Relaxed structures from a DFT study of the reaction O-H* + O-SiCl3* → (O)2SiCl2* + HCl (later ligand exchange; following O-H* + SiCl4 → O-SiCl3* + HCl; the grafted Si is bonded to one O of the surface) on hydroxylated α-Al2O3(0001), with 15.3 bridging OH per nm²

They can include metastable forms and reference structures, such as a clean host or a free molecule. Learned potentials proposed many of the starting structures, and made any amorphous part.

A slab (Al49Cl3H20O84Si), relaxed in r2SCAN+rVV10 with the first 35 atoms held:
157
Lattice="12.5758 0 0 -6.2879 10.891 0 0 0 22.5" pbc="T T F"
Al 0.001 0 6
Al 8.085 1.556 6
Al 3.594 3.112 6
Al -0.897 4.668 6
Al 7.187 6.224 6
Al 2.696 7.78 6
Al -1.796 9.335 6
O 11.002 0.59 6.137
O 1.299 1.069 6.137
O 3.871 1.453 6.137
O 6.511 2.146 6.137
O 9.383 2.625 6.137
O -0.621 3.009 6.137
O 2.019 3.702 6.137
O 4.892 4.181 6.137
O 7.464 4.565 6.137
O -2.472 5.258 6.137
O 0.401 5.737 6.137
O 2.972 6.121 6.137
O 5.612 6.814 6.137
O -4.091 7.293 6.137
O -1.519 7.677 6.137
O 1.121 8.369 6.137
O 3.994 8.848 6.137
O 6.565 9.233 6.137
O -3.37 9.925 6.137
O -0.498 10.404 6.137
O 2.074 10.789 6.137
Al 5.391 1.038 7.002
Al 0.899 2.594 7.002
Al 8.984 4.149 7.002
Al 4.492 5.705 7.002
Al 0.001 7.261 7.002
Al -4.491 8.817 7.002
Al 3.594 10.373 7.002
Al 2.696 0.518 7.278
Al 10.779 2.075 7.28
Al 6.29 3.631 7.28
Al 1.797 5.188 7.281
Al -2.694 6.743 7.281
Al 5.39 8.298 7.283
Al 0.899 9.856 7.281
O 4.277 0.066 8.275
O 6.791 0.562 8.276
O 9.598 0.934 8.278
O -0.215 1.62 8.278
O 2.298 2.111 8.27
O 5.108 2.488 8.275
O 7.87 3.178 8.28
O 10.382 3.671 8.275
O 0.616 4.047 8.279
O 3.374 4.737 8.287
O 5.889 5.226 8.273
O 8.701 5.601 8.278
O -1.109 6.288 8.282
O 1.402 6.785 8.286
O 4.199 7.152 8.293
O 6.97 7.845 8.277
O -3.091 8.339 8.274
O -0.278 8.712 8.281
O 2.474 9.402 8.285
O 4.99 9.893 8.277
O -4.776 10.268 8.276
Al 3.598 3.104 9.143
Al -0.899 4.663 9.15
Al 7.186 6.222 9.149
Al -1.794 9.336 9.146
Al 8.088 1.558 9.153
Al 2.691 7.788 9.167
Al 6.288 10.886 9.151
Al 5.394 1.038 9.61
Al 0.891 2.582 9.601
Al 8.983 4.153 9.612
Al 4.487 5.707 9.617
Al -0.001 7.267 9.614
Al -4.492 8.819 9.608
Al 3.591 10.376 9.614
O 2.214 3.565 10.44
O 8.362 0.125 10.463
O 11.188 0.482 10.465
O 1.113 0.962 10.462
O 3.876 1.674 10.461
O 6.699 2.038 10.466
O 9.203 2.525 10.466
O -0.62 3.24 10.453
O 4.711 4.074 10.459
O 7.466 4.791 10.461
O -2.28 5.151 10.464
O 0.234 5.649 10.485
O 2.938 6.342 10.51
O 5.802 6.701 10.453
O 8.299 7.19 10.46
O -1.525 7.901 10.454
O 1.305 8.244 10.504
O 3.801 8.74 10.461
O 6.564 9.458 10.456
O -3.187 9.817 10.46
O -0.681 10.302 10.455
Al 1.814 5.118 11.339
Al 2.696 0.519 11.386
Al 10.788 2.083 11.389
Al 6.298 3.634 11.388
Al -2.7 6.747 11.382
Al 5.399 8.301 11.378
Al 0.901 9.864 11.392
Al 12.553 0.019 11.725
Al 8.069 1.582 11.727
Al 3.592 3.121 11.714
Al -0.914 4.706 11.726
Al 7.165 6.247 11.72
Al -1.822 9.362 11.71
Al 2.686 7.807 11.761
O 0.647 4.262 12.516
O 4.254 7.317 12.511
O -0.277 8.889 12.537
O 6.936 0.453 12.605
H 4.823 0.602 12.649
O 9.613 1.114 12.568
O -0.413 1.549 12.621
O 2.442 2.013 12.599
H 0.356 2.142 12.631
O 5.121 2.659 12.57
O 7.667 3.104 12.626
O -2.025 3.569 12.612
O 3.165 4.659 12.578
O 6.038 5.116 12.602
H 3.907 5.286 12.611
O 8.708 5.77 12.561
O -1.325 6.229 12.618
H -0.624 6.9 12.623
O 6.771 7.771 12.616
O -2.944 8.232 12.601
H 7.525 8.383 12.645
O 2.283 9.346 12.627
O 5.133 9.784 12.593
O -4.765 10.44 12.56
O -2.22 10.881 12.62
H 8.416 3.723 12.651
H 3.036 9.961 12.654
O 1.645 6.788 12.962
H 2.806 1.739 13.444
H 0.892 4.312 13.442
H 6.412 4.844 13.443
H 4.449 7.437 13.441
H -2.571 7.963 13.445
H 5.457 9.497 13.449
H 7.294 0.17 13.45
H 9.776 1.354 13.48
H 5.284 2.909 13.479
H -1.647 3.293 13.45
H 8.882 6.014 13.47
H -0.156 9.11 13.462
H -4.591 10.656 13.475
Si 1.649 6.819 14.54
Cl 1.426 4.974 15.437
Cl 3.338 7.58 15.445
Cl 0.128 7.915 15.407

A slab (Al49Cl3H20O84Si), relaxed in r2SCAN+rVV10 with the first 35 atoms held:
157
Lattice="12.5758 0 0 -6.2879 10.891 0 0 0 22.5" pbc="T T F"
Al 0.001 0 6
Al 8.085 1.556 6
Al 3.594 3.112 6
Al -0.897 4.668 6
Al 7.187 6.224 6
Al 2.696 7.78 6
Al -1.796 9.335 6
O 11.002 0.59 6.137
O 1.299 1.069 6.137
O 3.871 1.453 6.137
O 6.511 2.146 6.137
O 9.383 2.625 6.137
O -0.621 3.009 6.137
O 2.019 3.702 6.137
O 4.892 4.181 6.137
O 7.464 4.565 6.137
O -2.472 5.258 6.137
O 0.401 5.737 6.137
O 2.972 6.121 6.137
O 5.612 6.814 6.137
O -4.091 7.293 6.137
O -1.519 7.677 6.137
O 1.121 8.369 6.137
O 3.994 8.848 6.137
O 6.565 9.233 6.137
O -3.37 9.925 6.137
O -0.498 10.404 6.137
O 2.074 10.789 6.137
Al 5.391 1.038 7.002
Al 0.899 2.594 7.002
Al 8.984 4.149 7.002
Al 4.492 5.705 7.002
Al 0.001 7.261 7.002
Al -4.491 8.817 7.002
Al 3.594 10.373 7.002
Al 2.696 0.518 7.278
Al 10.779 2.075 7.28
Al 6.29 3.631 7.281
Al 1.797 5.188 7.282
Al -2.694 6.742 7.281
Al 5.39 8.3 7.283
Al 0.9 9.856 7.281
O 4.279 0.064 8.277
O 6.79 0.562 8.277
O 9.598 0.936 8.277
O -0.214 1.621 8.277
O 2.299 2.111 8.269
O 5.107 2.489 8.277
O 7.867 3.18 8.282
O 10.38 3.672 8.274
O 0.616 4.047 8.278
O 3.375 4.737 8.288
O 5.888 5.226 8.277
O 8.698 5.601 8.279
O -1.109 6.287 8.282
O 1.405 6.784 8.287
O 4.199 7.151 8.293
O 6.969 7.845 8.276
O -3.09 8.338 8.273
O -0.277 8.71 8.281
O 2.474 9.403 8.283
O 4.99 9.895 8.275
O -4.773 10.268 8.275
Al 3.595 3.104 9.14
Al -0.9 4.662 9.147
Al 7.183 6.225 9.146
Al -1.791 9.332 9.148
Al 8.089 1.558 9.155
Al 2.691 7.792 9.168
Al 6.289 10.887 9.152
Al 5.396 1.033 9.61
Al 0.889 2.582 9.601
Al 8.979 4.154 9.612
Al 4.486 5.71 9.618
Al 0.005 7.263 9.615
Al -4.49 8.821 9.605
Al 3.592 10.38 9.616
O -0.624 3.241 10.449
O 2.211 3.561 10.441
O 6.569 9.466 10.449
O 8.36 0.131 10.459
O 11.19 0.49 10.46
O 1.118 0.963 10.462
O 3.875 1.665 10.459
O 6.694 2.039 10.468
O 9.195 2.53 10.469
O 4.703 4.075 10.467
O 7.456 4.795 10.469
O -2.283 5.152 10.461
O 0.236 5.645 10.485
O 2.947 6.328 10.524
O 5.797 6.707 10.462
O 8.303 7.189 10.452
O -1.519 7.898 10.455
O 1.311 8.235 10.5
O 3.804 8.739 10.454
O -3.179 9.81 10.459
O -0.674 10.296 10.461
Al 2.7 0.501 11.387
Al 10.783 2.086 11.39
Al 6.286 3.637 11.381
Al 1.813 5.117 11.352
Al -2.697 6.745 11.38
Al 5.404 8.333 11.381
Al 0.914 9.856 11.39
Al -0.013 0.037 11.73
Al 8.06 1.588 11.732
Al 3.577 3.087 11.708
Al -0.915 4.704 11.72
Al 7.172 6.264 11.711
Al -1.807 9.353 11.716
Al 2.705 7.792 11.764
O 0.645 4.241 12.512
O 6.938 0.448 12.612
H 4.837 0.584 12.649
O 9.605 1.129 12.567
O -0.413 1.564 12.618
O 2.44 1.985 12.598
H 0.345 2.171 12.629
O 5.119 2.669 12.563
O 7.646 3.125 12.623
O -2.034 3.577 12.606
H 8.4 3.738 12.649
O 3.146 4.605 12.605
H 3.955 5.131 12.633
O 5.994 5.166 12.618
O 8.699 5.768 12.562
O -1.325 6.228 12.612
H -0.623 6.897 12.622
O 4.268 7.464 12.577
O 6.786 7.786 12.6
O -2.943 8.228 12.596
H 7.536 8.401 12.638
O -0.267 8.871 12.553
O 2.295 9.348 12.591
O 5.13 9.823 12.568
H 3.059 9.948 12.623
O -4.76 10.43 12.556
O -2.211 10.871 12.621
O 1.671 6.756 12.94
H 4.664 6.735 13.054
H 7.309 0.153 13.448
H 2.796 1.717 13.448
H 0.827 4.34 13.448
H -2.583 7.961 13.446
H 5.347 9.466 13.432
H 9.786 1.331 13.484
H 5.294 2.861 13.483
H -1.669 3.307 13.452
H 6.372 4.876 13.453
H 8.874 6.018 13.469
H -0.111 9.096 13.473
H -4.59 10.634 13.475
Si 1.741 6.766 14.525
Cl 0.558 5.31 15.391
Cl 3.575 6.462 15.388
Cl 1.037 8.489 15.417

A slab (Al49Cl3H20O84Si), relaxed in r2SCAN+rVV10 with the first 35 atoms held:
157
Lattice="12.5758 0 0 -6.2879 10.891 0 0 0 22.5" pbc="T T F"
Al 0.001 0 6
Al 8.085 1.556 6
Al 3.594 3.112 6
Al -0.897 4.668 6
Al 7.187 6.224 6
Al 2.696 7.78 6
Al -1.796 9.335 6
O 11.002 0.59 6.137
O 1.299 1.069 6.137
O 3.871 1.453 6.137
O 6.511 2.146 6.137
O 9.383 2.625 6.137
O -0.621 3.009 6.137
O 2.019 3.702 6.137
O 4.892 4.181 6.137
O 7.464 4.565 6.137
O -2.472 5.258 6.137
O 0.401 5.737 6.137
O 2.972 6.121 6.137
O 5.612 6.814 6.137
O -4.091 7.293 6.137
O -1.519 7.677 6.137
O 1.121 8.369 6.137
O 3.994 8.848 6.137
O 6.565 9.233 6.137
O -3.37 9.925 6.137
O -0.498 10.404 6.137
O 2.074 10.789 6.137
Al 5.391 1.038 7.002
Al 0.899 2.594 7.002
Al 8.984 4.149 7.002
Al 4.492 5.705 7.002
Al 0.001 7.261 7.002
Al -4.491 8.817 7.002
Al 3.594 10.373 7.002
Al 2.695 0.519 7.283
Al 10.78 2.072 7.281
Al 6.29 3.63 7.28
Al 1.799 5.187 7.281
Al -2.695 6.743 7.277
Al 5.39 8.299 7.282
Al 0.901 9.856 7.278
O 4.277 0.069 8.28
O 6.789 0.559 8.275
O 9.6 0.932 8.276
O -0.214 1.622 8.28
O 2.297 2.125 8.295
O 5.11 2.494 8.286
O 7.871 3.175 8.277
O 10.381 3.669 8.273
O 0.622 4.045 8.288
O 3.377 4.726 8.29
O 5.885 5.219 8.282
O 8.698 5.599 8.273
O -1.118 6.29 8.271
O 1.401 6.781 8.277
O 4.203 7.149 8.282
O 6.97 7.844 8.275
O -3.091 8.34 8.273
O -0.284 8.713 8.276
O 2.479 9.401 8.274
O 4.993 9.894 8.276
O -4.774 10.27 8.277
Al -0.905 4.667 9.138
Al 7.186 6.221 9.145
Al -1.797 9.338 9.148
Al 0.002 -0.001 9.157
Al 8.089 1.551 9.15
Al 3.605 3.109 9.165
Al 2.694 7.784 9.152
Al 5.395 1.038 9.615
Al 0.898 2.593 9.621
Al 8.976 4.144 9.607
Al 4.491 5.703 9.618
Al -0.005 7.276 9.597
Al -4.494 8.819 9.608
Al 3.595 10.368 9.612
O 0.183 5.637 10.434
O 8.31 7.185 10.449
O 8.364 0.116 10.46
O 11.189 0.475 10.465
O 1.114 0.965 10.467
O 3.866 1.68 10.46
O 6.705 2.035 10.46
O 9.202 2.516 10.463
O -0.626 3.232 10.458
O 2.214 3.615 10.534
O 4.685 4.084 10.515
O 7.464 4.787 10.455
O -2.297 5.142 10.459
O 2.963 6.302 10.482
O 5.804 6.701 10.456
O -1.518 7.901 10.457
O 1.315 8.246 10.455
O 3.808 8.731 10.45
O 6.567 9.458 10.457
O -3.181 9.811 10.46
O -0.675 10.296 10.465
Al 1.714 5.209 11.331
Al 2.696 0.506 11.384
Al 10.782 2.062 11.387
Al 6.304 3.637 11.394
Al -2.691 6.743 11.379
Al 5.4 8.299 11.4
Al 0.919 9.836 11.384
Al 12.554 0.007 11.738
Al 8.066 1.572 11.721
Al -0.951 4.677 11.707
Al 7.191 6.254 11.707
Al 2.723 7.778 11.731
Al -1.807 9.351 11.716
Al 3.592 3.111 11.759
O 5.156 2.63 12.534
O 0.608 4.232 12.542
O 1.579 6.632 12.544
O 6.951 0.43 12.615
H 4.832 0.586 12.634
O 9.606 1.097 12.565
O -0.421 1.539 12.626
O 2.446 1.971 12.594
H 0.338 2.145 12.649
O 7.664 3.096 12.625
O -2.049 3.548 12.611
O 6.04 5.139 12.571
O 8.719 5.762 12.557
O -1.317 6.208 12.611
H -0.583 6.845 12.608
O 4.254 7.373 12.587
O 6.797 7.771 12.6
O -2.936 8.221 12.598
H 7.542 8.393 12.628
O -0.268 8.863 12.568
O 2.281 9.297 12.615
O 5.12 9.775 12.582
O -4.761 10.423 12.558
O -2.211 10.866 12.621
H 8.417 3.709 12.666
H 4.528 6.449 12.668
H 3.046 9.896 12.662
O 3.242 4.507 12.986
H 7.363 0.144 13.434
H 2.783 1.68 13.446
H -1.653 3.265 13.439
H -2.562 7.943 13.437
H 5.356 9.411 13.439
H 9.776 1.34 13.475
H 5.424 2.633 13.452
H 0.681 4.529 13.451
H 6.336 4.913 13.455
H 8.867 6.021 13.466
H 1.609 6.537 13.496
H -0.119 9.158 13.467
H -4.591 10.624 13.478
Si 3.346 4.546 14.558
Cl 3.714 2.714 15.438
Cl 1.579 5.181 15.447
Cl 4.756 5.777 15.361

A slab (Al49Cl3H20O84Si), relaxed in r2SCAN+rVV10 with the first 35 atoms held:
157
Lattice="12.5758 0 0 -6.2879 10.891 0 0 0 22.5" pbc="T T F"
Al 0.001 0 6
Al 8.085 1.556 6
Al 3.594 3.112 6
Al -0.897 4.668 6
Al 7.187 6.224 6
Al 2.696 7.78 6
Al -1.796 9.335 6
O 11.002 0.59 6.137
O 1.299 1.069 6.137
O 3.871 1.453 6.137
O 6.511 2.146 6.137
O 9.383 2.625 6.137
O -0.621 3.009 6.137
O 2.019 3.702 6.137
O 4.892 4.181 6.137
O 7.464 4.565 6.137
O -2.472 5.258 6.137
O 0.401 5.737 6.137
O 2.972 6.121 6.137
O 5.612 6.814 6.137
O -4.091 7.293 6.137
O -1.519 7.677 6.137
O 1.121 8.369 6.137
O 3.994 8.848 6.137
O 6.565 9.233 6.137
O -3.37 9.925 6.137
O -0.498 10.404 6.137
O 2.074 10.788 6.137
Al 5.39 1.038 7.002
Al 0.899 2.594 7.002
Al 8.984 4.149 7.002
Al 4.492 5.705 7.002
Al 0.001 7.261 7.002
Al -4.49 8.817 7.002
Al 3.594 10.373 7.002
Al 2.696 0.518 7.278
Al 10.779 2.075 7.28
Al 6.29 3.631 7.28
Al 1.797 5.188 7.282
Al -2.694 6.743 7.281
Al 5.39 8.299 7.283
Al 0.899 9.856 7.281
O 4.276 0.066 8.276
O 6.791 0.562 8.277
O 9.598 0.934 8.278
O -0.215 1.621 8.279
O 2.298 2.112 8.27
O 5.108 2.489 8.276
O 7.87 3.179 8.28
O 10.382 3.671 8.275
O 0.616 4.047 8.279
O 3.374 4.737 8.288
O 5.89 5.226 8.274
O 8.701 5.601 8.278
O -1.109 6.288 8.283
O 1.402 6.785 8.287
O 4.199 7.152 8.293
O 6.97 7.845 8.277
O -3.091 8.339 8.274
O -0.278 8.712 8.282
O 2.474 9.402 8.285
O 4.99 9.893 8.277
O -4.775 10.268 8.276
Al 3.598 3.104 9.143
Al -0.899 4.663 9.15
Al 7.186 6.222 9.149
Al -1.794 9.336 9.147
Al 8.088 1.558 9.153
Al 2.691 7.788 9.167
Al 6.288 10.887 9.151
Al 5.394 1.039 9.61
Al 0.891 2.582 9.601
Al 8.983 4.153 9.612
Al 4.487 5.707 9.617
Al -0.001 7.267 9.615
Al -4.492 8.819 9.608
Al 3.591 10.377 9.615
O 2.214 3.565 10.44
O 8.362 0.125 10.464
O 11.188 0.482 10.465
O 1.113 0.962 10.462
O 3.876 1.674 10.461
O 6.699 2.038 10.467
O 9.203 2.525 10.467
O -0.62 3.24 10.454
O 4.711 4.074 10.46
O 7.466 4.791 10.461
O -2.28 5.151 10.464
O 0.234 5.649 10.485
O 2.938 6.342 10.511
O 5.802 6.701 10.453
O 8.299 7.19 10.46
O -1.526 7.901 10.454
O 1.305 8.244 10.505
O 3.801 8.74 10.461
O 6.564 9.458 10.456
O -3.186 9.817 10.46
O -0.681 10.302 10.456
Al 1.814 5.118 11.34
Al 2.696 0.519 11.386
Al 10.789 2.084 11.39
Al 6.298 3.634 11.389
Al -2.7 6.747 11.383
Al 5.399 8.301 11.378
Al 0.901 9.864 11.392
Al 12.553 0.019 11.725
Al 8.069 1.582 11.727
Al 3.592 3.121 11.715
Al -0.914 4.706 11.726
Al 7.165 6.248 11.721
Al -1.822 9.362 11.711
Al 2.687 7.807 11.761
O 0.647 4.262 12.516
O 4.254 7.317 12.511
O -0.277 8.889 12.538
O 6.936 0.453 12.606
H 4.823 0.602 12.649
O 9.613 1.113 12.568
O -0.413 1.549 12.621
O 2.442 2.013 12.599
H 0.356 2.142 12.631
O 5.121 2.659 12.57
O 7.667 3.105 12.626
O -2.026 3.57 12.612
O 3.165 4.659 12.579
O 6.037 5.117 12.602
H 3.907 5.285 12.611
O 8.707 5.77 12.562
O -1.325 6.229 12.618
H -0.624 6.9 12.623
O 6.771 7.771 12.617
O -2.944 8.232 12.602
H 7.526 8.383 12.645
O 2.283 9.345 12.627
O 5.133 9.784 12.593
O -4.765 10.44 12.56
O -2.22 10.881 12.62
H 8.415 3.724 12.652
H 3.036 9.961 12.654
O 1.645 6.787 12.962
H 2.806 1.739 13.444
H 0.892 4.31 13.442
H 6.407 4.847 13.445
H 4.448 7.439 13.441
H -2.571 7.964 13.445
H 5.46 9.496 13.448
H 7.294 0.17 13.451
H 9.779 1.349 13.48
H 5.286 2.905 13.48
H -1.651 3.296 13.452
H 8.882 6.014 13.47
H -0.155 9.11 13.462
H -4.591 10.656 13.476
Si 1.648 6.818 14.54
Cl 1.42 4.974 15.437
Cl 3.34 7.574 15.446
Cl 0.13 7.918 15.407

A slab (Al49Cl2H19O84Si), relaxed in r2SCAN+rVV10 with the first 35 atoms held:
155
Lattice="12.5758 0 0 -6.2879 10.891 0 0 0 22.5" pbc="T T F"
Al 0.001 0 6
Al 8.085 1.556 6
Al 3.594 3.112 6
Al -0.897 4.668 6
Al 7.187 6.224 6
Al 2.696 7.78 6
Al -1.796 9.335 6
O 11.002 0.59 6.137
O 1.299 1.069 6.137
O 3.871 1.453 6.137
O 6.511 2.146 6.137
O 9.383 2.625 6.137
O -0.621 3.009 6.137
O 2.019 3.702 6.137
O 4.892 4.181 6.137
O 7.464 4.565 6.137
O -2.472 5.258 6.137
O 0.401 5.737 6.137
O 2.972 6.121 6.137
O 5.612 6.814 6.137
O -4.091 7.293 6.137
O -1.519 7.677 6.137
O 1.121 8.369 6.137
O 3.994 8.848 6.137
O 6.565 9.233 6.137
O -3.37 9.925 6.137
O -0.498 10.404 6.137
O 2.074 10.788 6.137
Al 5.39 1.038 7.002
Al 0.899 2.594 7.002
Al 8.984 4.149 7.002
Al 4.492 5.705 7.002
Al 0.001 7.261 7.002
Al -4.49 8.817 7.002
Al 3.594 10.373 7.002
Al 2.696 0.518 7.282
Al 10.777 2.073 7.28
Al 6.291 3.63 7.284
Al 1.798 5.189 7.278
Al -2.696 6.743 7.279
Al 5.392 8.297 7.281
Al 0.9 9.857 7.281
O 4.275 0.072 8.288
O 6.787 0.56 8.28
O 9.597 0.93 8.279
O -0.214 1.619 8.278
O 2.297 2.116 8.286
O 5.105 2.49 8.287
O 7.87 3.173 8.28
O 10.383 3.667 8.273
O 0.616 4.046 8.284
O 3.376 4.73 8.286
O 5.89 5.22 8.278
O 8.702 5.597 8.276
O -1.118 6.293 8.272
O 1.402 6.787 8.279
O 4.204 7.152 8.277
O 6.976 7.843 8.274
O -3.088 8.343 8.275
O -0.282 8.716 8.285
O 2.473 9.401 8.281
O 4.991 9.892 8.274
O -4.772 10.271 8.276
Al -0.911 4.669 9.139
Al 6.288 10.884 9.146
Al 8.085 1.553 9.158
Al 3.601 3.108 9.159
Al 7.194 6.219 9.156
Al 2.699 7.787 9.155
Al -1.798 9.341 9.159
Al 5.393 1.04 9.626
Al 0.888 2.58 9.6
Al 8.977 4.143 9.619
Al 4.507 5.703 9.606
Al -0.014 7.289 9.6
Al -4.484 8.809 9.608
Al 3.587 10.372 9.614
O 0.198 5.659 10.432
O 5.813 6.705 10.43
O 3.803 8.733 10.448
O 6.567 9.454 10.443
O 8.359 0.116 10.465
O 11.188 0.472 10.466
O 1.107 0.964 10.472
O 3.865 1.686 10.49
O 6.691 2.037 10.476
O 9.206 2.513 10.465
O -0.619 3.223 10.459
O 2.212 3.593 10.471
O 4.682 4.085 10.495
O 7.465 4.78 10.462
O -2.281 5.139 10.461
O 2.969 6.328 10.466
O 8.312 7.182 10.46
O -1.523 7.908 10.463
O 1.309 8.229 10.499
O -3.184 9.816 10.466
O -0.679 10.297 10.477
Al 1.761 5.201 11.226
Al 2.69 0.512 11.382
Al 10.786 2.065 11.4
Al 6.293 3.637 11.431
Al -2.688 6.741 11.394
Al 5.41 8.285 11.353
Al 0.914 9.846 11.408
Al 8.066 1.578 11.73
Al -0.921 4.682 11.714
Al 7.178 6.221 11.735
Al -1.81 9.364 11.736
Al 6.25 10.867 11.716
Al 3.591 3.148 11.753
Al 2.697 7.778 11.754
O 0.682 4.318 12.493
O 4.284 7.305 12.485
O -4.767 10.439 12.547
O 4.049 0.005 12.627
O 6.941 0.435 12.604
O 9.609 1.099 12.567
O 2.369 2.043 12.609
O 5.099 2.668 12.617
O 7.659 3.089 12.619
H 1.036 3.432 12.627
O -1.994 3.541 12.62
O 6.06 5.104 12.604
O 8.727 5.754 12.55
O -1.303 6.205 12.604
O 6.784 7.765 12.594
O -2.94 8.228 12.609
H 7.551 8.359 12.62
O -0.269 8.863 12.577
O 2.283 9.299 12.631
O 5.126 9.745 12.583
H 4.795 0.627 12.681
O -0.445 1.467 12.663
H 8.374 3.739 12.694
H 5.169 5.476 12.661
H -0.576 6.844 12.669
H 3.04 9.909 12.672
H 0.407 1.902 12.776
O 3.176 4.591 12.798
O 1.704 6.588 12.772
H 4.447 7.464 13.418
H 5.466 9.455 13.432
H 7.284 0.192 13.467
H 9.774 1.34 13.479
H 2.705 1.789 13.474
H 5.306 3.065 13.468
H -1.626 3.312 13.476
H 8.851 5.921 13.484
H -2.593 7.943 13.457
H -0.081 9.074 13.491
H -4.561 10.544 13.475
Si 2.364 5.531 13.816
Cl 3.651 6.444 15.191
Cl 1.166 4.646 15.253

A slab (Al49Cl2H19O84Si), relaxed in r2SCAN+rVV10 with the first 35 atoms held:
155
Lattice="12.5758 0 0 -6.2879 10.891 0 0 0 22.5" pbc="T T F"
Al 0.001 0 6
Al 8.085 1.556 6
Al 3.594 3.112 6
Al -0.897 4.668 6
Al 7.187 6.224 6
Al 2.696 7.78 6
Al -1.796 9.335 6
O 11.002 0.59 6.137
O 1.299 1.069 6.137
O 3.871 1.453 6.137
O 6.511 2.146 6.137
O 9.383 2.625 6.137
O -0.621 3.009 6.137
O 2.019 3.702 6.137
O 4.892 4.181 6.137
O 7.464 4.565 6.137
O -2.472 5.258 6.137
O 0.401 5.737 6.137
O 2.972 6.121 6.137
O 5.612 6.814 6.137
O -4.091 7.293 6.137
O -1.519 7.677 6.137
O 1.121 8.369 6.137
O 3.994 8.848 6.137
O 6.565 9.233 6.137
O -3.37 9.925 6.137
O -0.498 10.404 6.137
O 2.074 10.788 6.137
Al 5.39 1.038 7.002
Al 0.899 2.594 7.002
Al 8.984 4.149 7.002
Al 4.492 5.705 7.002
Al 0.001 7.261 7.002
Al -4.49 8.817 7.002
Al 3.594 10.373 7.002
Al 2.696 0.519 7.282
Al 10.778 2.073 7.279
Al 6.289 3.63 7.282
Al 1.799 5.187 7.281
Al -2.695 6.743 7.278
Al 5.39 8.3 7.282
Al 0.9 9.856 7.281
O 4.279 0.069 8.285
O 6.789 0.561 8.28
O 9.597 0.933 8.277
O -0.213 1.619 8.276
O 2.298 2.117 8.285
O 5.108 2.492 8.286
O 7.866 3.177 8.282
O 10.376 3.67 8.268
O 0.619 4.047 8.282
O 3.377 4.728 8.289
O 5.887 5.221 8.278
O 8.696 5.6 8.274
O -1.114 6.289 8.275
O 1.402 6.783 8.283
O 4.201 7.149 8.285
O 6.973 7.847 8.272
O -3.087 8.343 8.274
O -0.277 8.712 8.284
O 2.472 9.4 8.28
O 4.992 9.894 8.273
O -4.771 10.271 8.276
Al -0.907 4.662 9.134
Al 7.185 6.226 9.141
Al 8.087 1.554 9.156
Al 3.601 3.104 9.162
Al 2.695 7.785 9.161
Al -1.791 9.338 9.155
Al -6.286 10.888 9.153
Al 5.395 1.036 9.622
Al 0.889 2.584 9.609
Al 8.971 4.148 9.609
Al 4.493 5.703 9.613
Al -0.002 7.272 9.605
Al -4.482 8.825 9.606
Al 3.59 10.373 9.612
O -0.644 3.231 10.429
O 5.812 6.708 10.438
O 8.316 7.191 10.446
O 3.802 8.735 10.442
O 6.573 9.467 10.446
O 8.36 0.12 10.463
O 11.189 0.477 10.461
O 1.116 0.968 10.47
O 3.877 1.681 10.478
O 6.691 2.04 10.478
O 9.192 2.52 10.463
O 2.215 3.584 10.481
O 4.689 4.087 10.503
O 7.46 4.793 10.464
O -2.295 5.153 10.452
O 0.204 5.646 10.457
O 2.95 6.305 10.488
O -1.515 7.904 10.459
O 1.314 8.22 10.503
O -3.174 9.817 10.467
O -0.667 10.294 10.474
Al 1.752 5.154 11.307
Al 2.703 0.515 11.395
Al 10.777 2.068 11.381
Al 6.291 3.646 11.407
Al -2.687 6.754 11.381
Al 5.411 8.319 11.365
Al 0.929 9.838 11.402
Al 12.555 0.017 11.734
Al 8.058 1.581 11.732
Al -0.96 4.688 11.696
Al 7.198 6.266 11.701
Al -1.795 9.358 11.728
Al 3.582 3.133 11.759
Al 2.723 7.766 11.753
O 0.591 4.21 12.462
O 4.304 7.358 12.517
O 6.95 0.429 12.618
O 9.604 1.106 12.562
O -0.425 1.548 12.617
O 2.445 1.994 12.614
H 0.34 2.146 12.619
O 5.122 2.677 12.593
O 7.651 3.111 12.629
O 10.516 3.556 12.594
O 6.018 5.178 12.576
O 8.719 5.771 12.555
O -1.323 6.207 12.613
H 4.675 6.461 12.576
O 6.806 7.79 12.581
O -2.931 8.231 12.601
H 7.556 8.405 12.613
O -0.253 8.848 12.571
O 2.302 9.298 12.617
O 5.123 9.781 12.572
O -4.761 10.437 12.559
O -2.206 10.874 12.632
H 4.835 0.597 12.663
H 8.404 3.726 12.663
H -0.593 6.843 12.668
H 3.067 9.898 12.655
O 3.148 4.595 12.78
O 1.763 6.606 12.853
H -1.698 3.293 13.443
H 0.651 4.218 13.422
H -2.573 7.953 13.447
H 5.37 9.401 13.419
H 7.335 0.159 13.455
H 9.789 1.323 13.475
H 2.792 1.713 13.464
H 5.312 2.9 13.504
H 6.263 4.989 13.484
H 8.878 6.016 13.466
H -0.073 9.073 13.484
H -4.598 10.626 13.482
Si 2.599 5.644 13.853
Cl 3.995 6.328 15.189
Cl 1.299 4.804 15.274
